Relaxed structures from a DFT study of the aqueous equilibrium [TiO(H2O)5]²⁺ + C6H6O2 ⇌ [Ti(C6H5O2)(OH)(H2O)4]²⁺ + H2O; ligand, in any protonation state: catecholate

They can include metastable forms and fragments. Learned potentials proposed many of the starting structures.

A dissolved species (6 C, 14 H, 7 O and 1 Ti atoms, charge +2, singlet), relaxed in B3LYP-D4 in a continuum of water:
28
pbc="F F F"
Ti -0.976 1.35 0.582
O 0.731 -0.465 -1.828
C 1.313 -1.254 -0.869
C 2.164 -2.313 -1.187
C 2.734 -3.085 -0.171
C 2.459 -2.802 1.172
C 1.61 -1.744 1.498
C 1.03 -0.968 0.485
O 0.209 0.048 0.815
H 2.372 -2.524 -2.239
H 3.397 -3.912 -0.435
H 2.905 -3.404 1.966
H 1.377 -1.499 2.536
O -2.527 0.5 1.676
O -1.858 0.173 -0.963
O -0.618 2.478 1.916
O -2.35 2.779 -0.166
O 0.298 2.116 -0.875
H -3.032 1.055 2.295
H -0.01 2.844 -1.442
H -1.086 3.276 2.217
H -2.602 0.469 -1.513
H -2.598 2.805 -1.106
H 1.009 -0.737 -2.718
H -1.169 -0.193 -1.559
H 0.649 1.407 -1.459
H -3.156 -0.101 1.241
H -2.275 3.701 0.132

A dissolved species (6 C, 14 H, 7 O and 1 Ti atoms, charge +2, singlet), relaxed in B3LYP-D4 in a continuum of water:
28
pbc="F F F"
Ti 2.063 -0.158 0.97
O -0.058 -0.262 -2.365
C -1.126 0.138 -1.6
C -2.135 0.976 -2.074
C -3.171 1.372 -1.221
C -3.199 0.932 0.106
C -2.195 0.078 0.579
C -1.17 -0.325 -0.275
O -0.15 -1.12 0.222
H -2.093 1.324 -3.11
H -3.954 2.033 -1.598
H -4.003 1.244 0.775
H -2.199 -0.291 1.606
O 3.46 0.457 1.484
O 2.223 0.179 -1.026
O 1.361 -0.95 2.735
O 2.61 -2.144 0.516
O 0.915 1.534 1.235
H -0.13 0.078 -3.272
H 0.118 -1.781 -0.44
H 2.83 0.835 -1.407
H 1.447 0.047 -1.637
H 1.943 -1.157 3.486
H 0.6 -1.556 2.765
H 2.113 -2.877 0.917
H 2.766 -2.383 -0.414
H -0.058 1.54 1.192
H 1.19 2.234 1.851

A dissolved species (6 C, 14 H, 7 O and 1 Ti atoms, charge +2, singlet), relaxed in B3LYP-D4 in a continuum of water:
28
pbc="F F F"
Ti -0.991 1.431 -0.218
O 1.027 -1.159 -1.34
C 1.436 -1.439 -0.062
C 2.313 -2.483 0.232
C 2.696 -2.727 1.554
C 2.206 -1.926 2.592
C 1.333 -0.876 2.305
C 0.942 -0.627 0.983
O 0.103 0.394 0.718
H 2.689 -3.102 -0.587
H 3.382 -3.549 1.77
H 2.505 -2.116 3.625
H 0.937 -0.233 3.093
O -2.724 1.06 0.866
O -1.653 -0.334 -1.228
O -0.806 3.023 0.569
O -2.147 2.398 -1.709
O 0.493 1.548 -1.665
H -3.301 0.317 0.617
H 0.914 0.673 -1.825
H -1.295 3.851 0.429
H -2.287 -0.328 -1.965
H -2.661 3.188 -1.47
H 1.442 -1.763 -1.979
H -0.893 -0.893 -1.497
H 0.281 1.94 -2.53
H -3.297 1.803 1.123
H -2.645 1.929 -2.399

A dissolved species (6 C, 14 H, 7 O and 1 Ti atoms, charge +2, singlet), relaxed in B3LYP-D4 in a continuum of water:
28
pbc="F F F"
Ti 2.045 -0.229 0.926
O -0.106 -0.211 -2.39
C -1.156 0.161 -1.588
C -2.166 1.027 -2.005
C -3.184 1.388 -1.115
C -3.194 0.885 0.189
C -2.189 0.004 0.604
C -1.181 -0.364 -0.285
O -0.156 -1.188 0.154
H -2.139 1.423 -3.023
H -3.968 2.071 -1.448
H -3.985 1.171 0.886
H -2.175 -0.411 1.614
O 3.459 0.317 1.464
O 2.223 0.108 -1.083
O 1.177 -0.797 2.722
O 2.609 -2.204 0.634
O 0.993 1.562 1.076
H -0.188 0.179 -3.276
H 0.071 -1.835 -0.537
H 2.792 0.817 -1.425
H 1.424 0.027 -1.672
H 1.729 -1.05 3.482
H 0.391 -1.372 2.723
H 2.077 -2.848 0.138
H 3.545 -2.424 0.488
H 0.025 1.601 0.968
H 1.227 2.19 1.782

A dissolved species (6 C, 14 H, 7 O and 1 Ti atoms, charge +2, singlet), relaxed in B3LYP-D4 in a continuum of water:
28
pbc="F F F"
Ti 2.066 -0.157 0.963
O -0.059 -0.255 -2.366
C -1.126 0.145 -1.6
C -2.134 0.985 -2.073
C -3.169 1.379 -1.22
C -3.2 0.936 0.106
C -2.198 0.08 0.577
C -1.171 -0.322 -0.276
O -0.153 -1.118 0.221
H -2.09 1.336 -3.108
H -3.952 2.042 -1.597
H -4.005 1.247 0.774
H -2.202 -0.292 1.604
O 3.457 0.458 1.494
O 2.227 0.165 -1.033
O 1.36 -0.947 2.729
O 2.621 -2.138 0.496
O 0.917 1.536 1.217
H -0.128 0.091 -3.272
H 0.109 -1.785 -0.439
H 2.854 0.794 -1.426
H 1.448 0.041 -1.642
H 1.935 -1.131 3.492
H 0.608 -1.563 2.758
H 2.293 -2.868 1.049
H 2.563 -2.433 -0.429
H -0.056 1.544 1.157
H 1.182 2.231 1.845

A dissolved species with 12 outer waters (6 C, 38 H, 19 O and 1 Ti atoms, charge +2, singlet), relaxed in B3LYP-D4 in a continuum of water:
64
pbc="F F F"
Ti 0.42 -0.2 1.596
O 2.486 -1.751 -0.756
C 2.377 -2.945 -0.108
C 2.949 -4.12 -0.603
C 2.804 -5.326 0.091
C 2.085 -5.366 1.29
C 1.513 -4.197 1.795
C 1.651 -2.984 1.107
O 1.096 -1.866 1.614
H 3.509 -4.08 -1.54
H 3.257 -6.234 -0.311
H 1.968 -6.306 1.835
H 0.948 -4.199 2.73
O -1.512 -0.716 1.854
O -0.062 -0.663 -0.531
O 0.68 0.327 3.262
O -0.238 1.732 1.017
O 2.24 0.467 0.817
H -2.261 -0.065 1.996
H 2.288 1.389 0.445
H 0.403 1.134 3.799
H -0.5 0.027 -1.084
H 0.483 2.352 0.713
H 3.044 -1.803 -1.588
H 0.733 -0.995 -0.992
H 2.582 -0.177 0.156
H -1.853 -1.44 1.229
H -0.828 2.241 1.645
O -3.566 0.943 2.064
H -4.32 0.626 2.585
H -3.872 0.991 1.119
O -4.575 -1.709 -0.883
H -4.468 -0.728 -0.855
H -4.724 -1.924 -1.816
O -2.178 -2.527 0.121
H -3.043 -2.276 -0.296
H -1.492 -2.178 -0.477
O 3.879 -1.5 -2.977
H 3.384 -0.68 -3.201
H 3.674 -2.126 -3.69
O -0.148 2.393 4.651
H 0.511 3.099 4.736
H -0.824 2.739 4.021
O 1.888 2.996 0.066
H 1.827 3.249 -0.901
H 2.35 3.715 0.522
O 1.711 3.494 -2.549
H 1.965 2.595 -2.852
H 0.762 3.567 -2.792
O -4.094 0.977 -0.585
H -4.71 1.634 -0.943
H -3.204 1.19 -0.974
O -1.554 1.418 -1.413
H -1.173 1.75 -0.572
H -1.379 2.12 -2.083
O -1.916 2.978 2.654
H -2.663 2.34 2.522
H -2.244 3.851 2.39
O -1.017 3.45 -3.227
H -1.543 4.253 -3.079
H -1.151 3.233 -4.164
O 2.217 0.758 -3.014
H 1.998 0.584 -2.084
H 1.428 0.469 -3.501

A dissolved species with 12 outer waters (6 C, 38 H, 19 O and 1 Ti atoms, charge +2, singlet), relaxed in B3LYP-D4 in a continuum of water:
64
pbc="F F F"
Ti 0.328 -0.176 0.608
O 1.965 -2.283 -1.614
C 2.366 -3.103 -0.6
C 3.118 -4.26 -0.828
C 3.506 -5.077 0.239
C 3.146 -4.744 1.549
C 2.399 -3.59 1.788
C 2.002 -2.764 0.727
O 1.289 -1.653 0.987
H 3.395 -4.515 -1.852
H 4.091 -5.977 0.039
H 3.447 -5.38 2.385
H 2.106 -3.303 2.8
O -1.355 -0.683 1.578
O -0.508 -1.311 -1.018
O 0.88 1.02 1.812
O -0.757 1.37 -0.345
O 1.856 0.337 -0.728
H -1.707 -0.084 2.301
H 1.816 1.206 -1.2
H 1.017 2.018 1.677
H -1.115 -0.871 -1.661
H -1.345 1.097 -1.099
H 2.286 -2.588 -2.519
H 0.211 -1.767 -1.508
H 2.1 -0.393 -1.335
H -2.143 -1.134 1.123
H -1.322 1.908 0.297
O 0.349 0.887 4.528
H 0.684 0.912 3.601
H 0.715 1.68 4.95
O -2.223 0.299 -2.302
H -2.247 0.644 -3.207
H -3.161 0.242 -1.98
O -4.765 2.452 0.321
H -3.862 2.626 0.685
H -4.969 3.22 -0.234
O -4.589 0.14 -1.049
H -4.707 1.003 -0.563
H -5.437 -0.048 -1.48
O 4.178 -0.655 -4.713
H 4.852 -0.783 -5.4
H 3.628 0.074 -5.044
O -3.431 -1.797 0.498
H -3.17 -2.509 -0.107
H -3.893 -1.13 -0.071
O 1.315 2.863 -1.403
H 1.289 3.337 -2.248
H 0.399 2.562 -1.222
O 1.373 3.54 1.352
H 0.598 4.12 1.53
H 1.456 3.514 0.376
O -2.127 0.987 3.477
H -1.303 1.009 4.03
H -2.86 0.753 4.066
O -2.241 2.708 1.347
H -1.837 3.581 1.56
H -2.228 2.186 2.184
O -0.91 5.074 1.873
H -0.98 5.443 2.768
H -1.07 5.823 1.277
O 2.786 -2.909 -4.019
H 3.265 -2.107 -4.347
H 2.051 -3.042 -4.637

A dissolved species with 12 outer waters (6 C, 38 H, 19 O and 1 Ti atoms, charge +2, singlet), relaxed in B3LYP-D4 in a continuum of water:
64
pbc="F F F"
Ti 1.071 -0.076 2.322
O -0.755 0.263 -1.146
C -1.949 0.482 -0.515
C -2.963 1.247 -1.102
C -4.152 1.49 -0.408
C -4.34 0.96 0.872
C -3.338 0.172 1.448
C -2.149 -0.078 0.761
O -1.163 -0.827 1.364
H -2.806 1.654 -2.103
H -4.933 2.095 -0.875
H -5.266 1.149 1.419
H -3.464 -0.264 2.442
O 2.484 0.396 2.964
O 1.394 0.428 0.401
O 0.013 -0.755 3.981
O 1.56 -2.026 1.892
O -0.019 1.685 2.548
H -0.569 0.961 -1.861
H -0.972 -1.678 0.872
H 1.96 1.267 0.204
H 0.588 0.421 -0.188
H 0.423 -1.583 4.39
H -0.908 -0.979 3.76
H 0.901 -2.532 1.331
H 2.46 -2.178 1.462
H -0.988 1.629 2.506
H 0.246 2.502 2.012
O 2.785 2.49 -0.116
H 2.768 2.455 -1.097
H 2.134 3.166 0.176
O -1.257 2.115 -5.244
H -0.848 2.702 -5.9
H -1.275 1.245 -5.675
O 0.663 3.758 1.102
H 0.016 3.872 0.347
H 0.682 4.607 1.57
O -0.288 -3.066 0.327
H -0.741 -3.94 0.424
H -0.093 -2.921 -0.63
O 2.78 -1.006 -1.583
H 2.377 -0.55 -0.815
H 2.019 -1.506 -1.953
O -0.979 3.961 -0.996
H -0.628 3.335 -1.675
H -1.848 3.6 -0.761
O -0.039 2.102 -2.802
H -0.426 2.1 -3.711
H 0.934 1.948 -2.89
O 0.273 -2.115 -2.157
H -0.115 -2.435 -2.986
H -0.212 -1.29 -1.931
O -1.541 -5.47 0.588
H -2.369 -5.418 1.092
H -1.009 -6.129 1.062
O 3.83 -2.387 0.624
H 4.056 -3.322 0.496
H 3.592 -2.048 -0.269
O 2.646 1.57 -2.743
H 2.779 0.629 -2.482
H 3.23 1.724 -3.501
O 1.325 -2.896 4.688
H 0.822 -3.694 4.911
H 1.591 -3.01 3.755

A dissolved species with 12 outer waters (6 C, 38 H, 19 O and 1 Ti atoms, charge +2, singlet), relaxed in B3LYP-D4 in a continuum of water:
64
pbc="F F F"
Ti 0.764 -0.18 0.578
O -1.449 0.168 -2.639
C -2.518 0.277 -1.794
C -3.62 1.093 -2.067
C -4.671 1.184 -1.148
C -4.628 0.458 0.046
C -3.532 -0.369 0.315
C -2.484 -0.467 -0.599
O -1.386 -1.239 -0.296
H -3.643 1.662 -2.999
H -5.524 1.829 -1.371
H -5.446 0.53 0.767
H -3.472 -0.948 1.239
O 2.157 0.516 1.123
O 0.872 0.28 -1.368
O -0.02 -0.998 2.261
O 1.401 -2.099 0.153
O -0.533 1.378 0.84
H -1.506 0.801 -3.41
H -1.191 -1.875 -1.041
H 1.416 1.075 -1.674
H 0.032 0.232 -1.91
H 0.454 -0.876 3.153
H -0.272 -1.955 2.18
H 0.89 -2.821 0.612
H 1.566 -2.371 -0.79
H -0.632 1.648 1.803
H -0.221 2.218 0.374
O 0.491 3.588 -0.164
H 1.101 3.29 -0.873
H 1.065 3.68 0.627
O -1.48 1.817 -4.721
H -0.681 1.712 -5.262
H -1.474 2.751 -4.454
O -0.975 -3.076 -2.176
H -0.014 -3.055 -2.39
H -1.443 -2.915 -3.009
O -0.221 -3.601 1.637
H 0.101 -4.29 2.237
H -0.914 -4.025 1.059
O 4.252 1.776 -0.235
H 4.902 1.127 -0.547
H 3.613 1.258 0.302
O 1.746 -2.821 -2.403
H 2.313 -3.586 -2.594
H 2.066 -2.108 -2.98
O 1.243 -0.754 4.505
H 0.869 -0.113 5.129
H 2.133 -0.397 4.25
O 2.276 2.386 -1.962
H 3.113 2.231 -1.449
H 2.533 2.583 -2.875
O -1.955 -4.666 -0.119
H -2.874 -4.393 0.027
H -1.666 -4.17 -0.919
O 1.9 3.124 2.23
H 2.139 2.235 1.891
H 2.709 3.488 2.618
O -0.488 2.277 3.329
H 0.405 2.655 3.158
H -0.34 1.56 3.965
O 3.61 0.078 3.462
H 3.942 0.933 3.776
H 3.201 0.269 2.59

A dissolved species (10 H, 6 O and 1 Ti atoms, charge +2, singlet), relaxed in B3LYP-D4 in a continuum of water:
17
pbc="F F F"
Ti -0.045 -0.591 -0.143
O -0.021 -1.035 1.88
O -1.987 0.119 0.071
O -0.415 -2.066 -0.687
O 0.526 1.507 0.654
O 0.053 0.371 -1.983
O 2.017 -0.8 -0.187
H -0.429 -1.851 2.215
H -0.105 -0.356 2.572
H -2.719 -0.276 -0.432
H -2.152 1.076 0.13
H 0.234 1.784 1.537
H 0.412 2.285 0.084
H -0.376 -0.026 -2.759
H -0.042 1.336 -2.062
H 2.602 -0.024 -0.128
H 2.448 -1.454 -0.763

A dissolved species (12 H, 7 O and 1 Ti atoms, charge +2, singlet), relaxed in B3LYP-D4 in a continuum of water:
20
pbc="F F F"
Ti 0.23 0.466 0.307
O 0.935 1.665 1.14
O -0.733 -1.213 -0.882
O -1.024 -0.363 1.872
O 1.379 -1.081 1.332
O 1.995 0.041 -0.899
O 0.051 1.478 -1.61
O -1.697 1.488 0.289
H -0.914 -2.069 -0.464
H -0.447 -1.411 -1.788
H -1.911 0.031 1.925
H -1.141 -1.326 1.915
H 1.23 -1.184 2.286
H 1.331 -1.975 0.951
H 1.935 -0.76 -1.449
H 2.808 -0.062 -0.375
H -0.774 1.388 -2.115
H 0.779 1.313 -2.232
H -1.655 2.443 0.108
H -2.375 1.131 -0.311

A dissolved species (8 H, 5 O and 1 Ti atoms, charge +2, singlet), relaxed in B3LYP-D4 in a continuum of water:
14
pbc="F F F"
Ti -0.291 0.094 0.293
O -1.416 0.474 1.365
O -1.352 -0.086 -1.465
O -0.267 -1.955 0.367
O 0.317 1.917 -0.444
O 1.429 0.098 1.409
H -0.885 -0.157 -2.316
H -2.131 -0.67 -1.512
H -0.332 -2.428 1.216
H 0.301 -2.484 -0.221
H 1.093 1.982 -1.028
H -0.341 2.561 -0.764
H 1.583 0.778 2.088
H 2.292 -0.122 1.012

A dissolved species (10 H, 6 O and 1 Ti atoms, charge +2, singlet), relaxed in B3LYP-D4 in a continuum of water:
17
pbc="F F F"
Ti 0.026 -0.187 -0.621
O -2.031 -0.205 -0.541
O -0.291 0.451 1.597
O 0.181 -2.062 0.211
O 2.068 -0.016 -0.095
O 0.132 -0.625 -2.174
O 0.1 1.846 -0.923
H 0.002 -2.242 1.15
H -1.086 0.936 1.87
H -2.566 -0.624 -1.237
H 0.453 0.901 2.029
H 0.236 2.483 -0.2
H -2.551 -0.206 0.281
H 0.056 -2.886 -0.29
H 0.414 2.25 -1.75
H 2.41 0.854 0.173
H 2.449 -0.669 0.517

A dissolved species (10 H, 6 O and 1 Ti atoms, charge +2, singlet), relaxed in B3LYP-D4 in a continuum of water:
17
pbc="F F F"
Ti 0.033 -0.183 -0.577
O -2.036 -0.11 -0.59
O -0.245 0.397 1.647
O -0.067 -2.096 0.219
O 2.035 -0.114 -0.03
O 0.241 -0.595 -2.125
O 0.063 1.874 -0.853
H 0.081 -2.259 1.166
H -1.104 0.284 2.085
H -2.556 -0.595 -1.253
H 0.106 1.244 1.967
H 0.188 2.489 -0.11
H -2.556 -0.084 0.232
H 0.284 -2.859 -0.27
H 0.482 2.269 -1.636
H 2.731 0.063 -0.687
H 2.32 0.274 0.815

A dissolved species (10 H, 6 O and 1 Ti atoms, charge +2, singlet), relaxed in B3LYP-D4 in a continuum of water:
17
pbc="F F F"
Ti 0.092 -0.15 -0.579
O -1.982 -0.198 -0.582
O -0.237 0.541 1.614
O 0.098 -2.03 0.305
O 2.082 0.043 -0.016
O 0.324 -0.618 -2.108
O 0.014 1.888 -0.946
H -0.205 -2.144 1.223
H -1.111 0.876 1.872
H -2.454 -0.728 -1.248
H 0.404 1.158 2.005
H 0.122 2.536 -0.229
H -2.49 -0.253 0.246
H -0.168 -2.822 -0.194
H 0.381 2.274 -1.758
H 2.352 0.035 0.919
H 2.778 -0.41 -0.523

A dissolved species with 12 outer waters (34 H, 18 O and 1 Ti atoms, charge +2, singlet), relaxed in B3LYP-D4 in a continuum of water:
53
pbc="F F F"
Ti -0.518 -0.177 -1.433
O -2.439 0.539 -0.958
O -0.188 0.542 0.989
O -0.877 -1.863 -0.328
O 1.483 -0.435 -1.365
O -0.8 -0.839 -2.894
O -0.167 1.8 -1.87
H -0.245 -2.078 0.426
H -0.787 0.06 1.578
H -2.898 0.012 -0.246
H -0.303 1.5 1.211
H -0.785 2.467 -1.46
H -2.465 1.497 -0.695
H -0.972 -2.721 -0.853
H 0.756 2.206 -1.914
H 1.895 -1.273 -1.764
H 1.992 -0.181 -0.549
O -0.612 -3.472 3.675
H -1.553 -3.535 3.443
H -0.589 -2.861 4.429
O 2.441 -2.628 -2.35
H 3.407 -2.637 -2.432
H 2.224 -3.322 -1.678
O -1.995 3.144 -0.515
H -2.499 3.953 -0.774
H -1.46 3.354 0.284
O 2.486 0.413 0.971
H 1.537 0.362 1.246
H 2.988 -0.145 1.583
O 2.166 2.971 -1.937
H 2.873 2.402 -2.279
H 2.375 3.098 -0.979
O 2.454 3.146 0.775
H 2.64 2.193 0.957
H 3.162 3.65 1.204
O -0.188 3.224 1.528
H -0.302 3.497 2.451
H 0.773 3.338 1.322
O 1.566 -4.38 -0.446
H 2.063 -5.16 -0.157
H 1.39 -3.843 0.363
O -3.382 -1.193 0.846
H -3.312 -0.919 1.774
H -2.548 -1.668 0.656
O 0.81 -2.626 1.531
H 1.446 -1.951 1.813
H 0.321 -2.91 2.347
O -0.903 -4.143 -1.614
H -0.038 -4.438 -1.24
H -1.558 -4.776 -1.281
O -3.41 5.337 -1.337
H -4.352 5.293 -1.106
H -3.105 6.174 -0.952

A dissolved species with 12 outer waters (34 H, 18 O and 1 Ti atoms, charge +2, singlet), relaxed in B3LYP-D4 in a continuum of water:
53
pbc="F F F"
Ti 0.396 -1.214 -0.154
O -1.562 -1.86 -0.179
O -0.195 -0.48 2.18
O 0.939 -2.873 0.915
O 2.164 -0.302 0.356
O 0.84 -1.734 -1.642
O -0.309 0.633 -0.65
H 1.282 -2.747 1.848
H -1.118 -0.777 2.334
H -2.046 -1.619 -1.023
H -0.28 0.501 2.118
H -0.459 1.289 0.093
H -2.144 -1.576 0.583
H 1.533 -3.49 0.403
H 0.123 1.098 -1.433
H 2.67 0.056 -0.422
H 2.213 0.388 1.085
O 0.862 1.621 -2.774
H 1.781 1.333 -2.58
H 0.5 0.93 -3.37
O 1.56 -2.178 3.389
H 2.457 -1.825 3.493
H 0.996 -1.398 3.175
O 1.124 3.973 2.014
H 1.129 4.528 2.811
H 1.411 4.56 1.296
O -3.46 1.61 1.223
H -3.56 1.568 0.234
H -4.251 2.063 1.551
O -3.652 1.423 -1.475
H -3.31 0.568 -1.83
H -3.12 2.105 -1.912
O -0.388 -0.658 -3.846
H 0.134 -1.167 -3.183
H -0.244 -1.101 -4.696
O 2.314 -4.252 -0.887
H 3.281 -4.217 -0.823
H 2.08 -3.552 -1.525
O -2.701 -1.013 -2.422
H -3.351 -1.57 -2.879
H -1.946 -0.896 -3.053
O 3.36 0.676 -1.849
H 3.776 -0.009 -2.398
H 4.054 1.34 -1.707
O 2.393 1.481 2.282
H 1.988 2.37 2.162
H 3.329 1.651 2.47
O -2.905 -0.96 1.926
H -3.64 -1.436 2.34
H -3.225 -0.04 1.734
O -0.774 2.072 1.486
H -0.303 2.907 1.692
H -1.748 2.197 1.519

A dissolved species with 12 outer waters (36 H, 19 O and 1 Ti atoms, charge +2, singlet), relaxed in B3LYP-D4 in a continuum of water:
56
pbc="F F F"
Ti -1.073 0.407 0.52
O -1.353 1.966 -1.031
O 0.093 0.01 2.305
O -0.262 2.315 1.213
O -2.006 -0.496 -1.176
O -2.473 0.607 1.335
O -0.845 -1.713 0.649
O 0.99 0.22 -0.559
H -0.831 2.801 -1.123
H -1.491 1.647 -1.935
H -0.181 -0.714 2.94
H 1.034 -0.143 2.121
H -0.118 2.36 2.196
H 0.607 2.536 0.793
H -2.846 -0.096 -1.529
H -1.381 -0.658 -1.927
H -1.157 -2.337 -0.058
H -0.157 -2.198 1.163
H 1.43 1.096 -0.65
H 0.81 -0.115 -1.473
O -1.423 4.889 0.864
H -1.047 5.459 1.552
H -1.123 3.982 1.092
O 1.907 2.784 -0.362
H 2.765 3.157 -0.115
H 1.42 3.479 -0.863
O -0.459 -2.012 3.931
H 0.145 -2.597 3.421
H -0.055 -1.921 4.808
O 0.781 -3.473 -2.688
H 0.881 -4.049 -3.461
H 1.632 -3.543 -2.176
O -4.313 0.576 -1.998
H -4.242 1.542 -2.062
H -4.603 0.293 -2.88
O -1.467 -3.653 -1.109
H -0.689 -3.655 -1.716
H -2.227 -3.448 -1.675
O 1.097 -3.142 1.981
H 1.824 -2.613 1.571
H 1.196 -4.045 1.645
O 0.011 2.467 3.893
H 0.239 1.528 4.002
H 0.789 2.952 4.212
O -0.031 4.353 -1.404
H -0.511 4.807 -0.669
H -0.24 4.835 -2.218
O 2.765 -1.513 0.593
H 2.161 -0.841 0.187
H 3.531 -1.025 0.929
O 0.066 -0.876 -2.867
H 0.353 -1.824 -2.926
H 0.174 -0.495 -3.752
O 3.037 -3.584 -1.203
H 3.841 -3.468 -1.73
H 3.022 -2.818 -0.58

A dissolved species with 12 outer waters (36 H, 19 O and 1 Ti atoms, charge +2, singlet), relaxed in B3LYP-D4 in a continuum of water:
56
pbc="F F F"
Ti 0.448 -0.143 -0.176
O 0.111 1.35 -1.683
O 1.415 -0.451 1.707
O 1.043 1.772 0.68
O 0.036 -1.144 -2.041
O -1.102 -0.077 0.395
O 0.628 -2.311 0.122
O 2.558 -0.217 -0.981
H -0.336 2.163 -1.349
H 0.934 1.631 -2.165
H 1.121 -1.205 2.275
H 2.403 -0.413 1.709
H 0.988 1.797 1.672
H 0.472 2.521 0.386
H -0.294 -0.604 -2.8
H -0.556 -1.928 -1.986
H -0.046 -2.845 -0.363
H 0.519 -2.576 1.066
H 2.73 0.451 -1.685
H 3.26 -0.117 -0.302
O 0.581 2.101 3.349
H 1.154 1.586 3.937
H -0.276 1.609 3.331
O 0.288 -2.598 2.813
H 0.661 -3.26 3.413
H -0.647 -2.432 3.099
O -1.797 0.832 2.852
H -1.524 0.505 1.96
H -2.106 0.019 3.299
O -2.812 3.109 1.609
H -2.593 2.303 2.129
H -3.691 2.937 1.238
O 4.083 -0.162 1.328
H 4.489 0.643 1.685
H 4.719 -0.874 1.503
O -2.3 -1.944 3.329
H -2.684 -2.072 2.429
H -2.842 -2.479 3.929
O -1.464 -3.282 -1.294
H -2.168 -2.999 -0.662
H -1.676 -4.181 -1.588
O 1.702 0.695 -5.336
H 0.796 0.414 -5.07
H 2.158 -0.125 -5.583
O -2.969 -2.036 0.636
H -2.373 -1.256 0.506
H -3.857 -1.725 0.404
O 2.448 1.678 -2.943
H 2.943 2.507 -3.021
H 2.28 1.352 -3.868
O -0.824 0.04 -4.355
H -1.374 0.836 -4.272
H -1.354 -0.579 -4.882
O -0.88 3.444 -0.282
H -0.8 4.388 -0.483
H -1.62 3.352 0.376

A dissolved species (6 C, 14 H, 7 O and 1 Ti atoms, charge +2, singlet), relaxed in B3LYP-D4 in a continuum of water:
28
pbc="F F F"
Ti -0.425 -1.675 0.335
O 1.5 1.193 0.637
C 0.834 1.793 -0.399
C 1.128 3.087 -0.831
C 0.418 3.65 -1.896
C -0.591 2.922 -2.537
C -0.889 1.626 -2.113
C -0.183 1.056 -1.045
O -0.478 -0.196 -0.646
H 1.919 3.645 -0.325
H 0.658 4.664 -2.223
H -1.146 3.361 -3.368
H -1.669 1.034 -2.595
O 1.648 -1.566 0.203
O -0.757 -2.964 -0.853
O -0.267 -0.442 2.068
O -2.416 -1.682 0.935
O -0.043 -3.192 1.768
H 2.188 1.778 0.995
H 2.192 -2.164 0.744
H -2.923 -2.511 0.881
H 0.374 0.287 1.919
H 0.524 -3.034 2.541
H 1.975 -0.65 0.348
H -0.927 -3.912 -0.717
H -2.677 -1.232 1.757
H 0.156 -4.09 1.452
H -0.12 -0.787 2.964

A dissolved species (6 C, 14 H, 7 O and 1 Ti atoms, charge +2, singlet), relaxed in B3LYP-D4 in a continuum of water:
28
pbc="F F F"
Ti -0.256 2.013 -1.113
O -1.025 -0.315 -0.489
C -0.385 -1.077 0.474
C -0.896 -1.107 1.77
C -0.229 -1.832 2.764
C 0.942 -2.529 2.451
C 1.461 -2.49 1.153
C 0.806 -1.755 0.164
O 1.272 -1.641 -1.121
H -1.818 -0.563 1.983
H -0.633 -1.857 3.779
H 1.463 -3.103 3.22
H 2.383 -3.019 0.897
O -2.134 2.399 -0.368
O 0.516 1.963 0.798
O 0.227 3.504 -1.484
O -1.291 1.438 -2.857
O 1.295 0.939 -1.871
H -1.018 -0.778 -1.346
H 2.073 -2.176 -1.253
H -2.404 3.274 -0.042
H -2.649 1.723 0.105
H 0.563 1.158 1.344
H 1.264 2.534 1.045
H -0.866 0.813 -3.469
H -2.228 1.186 -2.796
H 1.404 -0.03 -1.668
H 2.162 1.329 -2.07

A dissolved species (6 C, 16 H, 8 O and 1 Ti atoms, charge +2, singlet), relaxed in B3LYP-D4 in a continuum of water:
31
pbc="F F F"
Ti 1.549 -0.673 -0.382
O -1.228 -0.449 1.894
C -1.799 0.525 1.111
C -3.059 1.057 1.382
C -3.601 2.037 0.544
C -2.882 2.486 -0.57
C -1.62 1.956 -0.844
C -1.064 0.976 -0.008
O 0.157 0.486 -0.266
H -3.609 0.695 2.254
H -4.588 2.448 0.766
H -3.303 3.25 -1.227
H -1.038 2.292 -1.705
O 2.71 -2.062 -0.358
O 0.66 -1.394 -2.237
O 0.024 -2.187 0.11
O 1.519 -0.722 1.792
O 3.02 0.695 0.361
O 2.481 0.357 -2.017
H -1.797 -0.668 2.651
H 2.667 -3.022 -0.233
H -0.111 -1.945 -2.013
H 1.249 -1.969 -2.757
H 0.382 -3.03 0.433
H -0.608 -1.874 0.791
H 1.804 -1.571 2.17
H 0.605 -0.561 2.118
H 2.94 0.821 1.322
H 3.052 1.577 -0.045
H 2.057 0.27 -2.887
H 3.431 0.2 -2.153

A dissolved species (6 C, 14 H, 7 O and 1 Ti atoms, charge +2, singlet), relaxed in B3LYP-D4 in a continuum of water:
28
pbc="F F F"
Ti 0.692 1.431 0.762
O -0.866 -0.301 -1.807
C -0.596 -1.504 -1.207
C -1.008 -2.721 -1.75
C -0.705 -3.92 -1.097
C 0.015 -3.908 0.104
C 0.433 -2.695 0.651
C 0.131 -1.489 0.004
O 0.542 -0.325 0.543
H -1.568 -2.717 -2.689
H -1.035 -4.865 -1.533
H 0.252 -4.844 0.615
H 0.997 -2.655 1.585
O 2.335 1.622 1.431
O -1.372 1.601 0.241
O -0.124 1.537 2.672
O 1.104 1.551 -1.27
O 0.575 3.545 0.646
H -1.357 -0.427 -2.636
H 2.773 2.408 1.801
H -1.842 2.447 0.159
H -1.591 1.061 -0.547
H -1.086 1.629 2.786
H 0.304 2.092 3.346
H 0.497 0.976 -1.791
H 1.134 2.422 -1.701
H -0.034 3.995 0.036
H 1.403 4.055 0.645
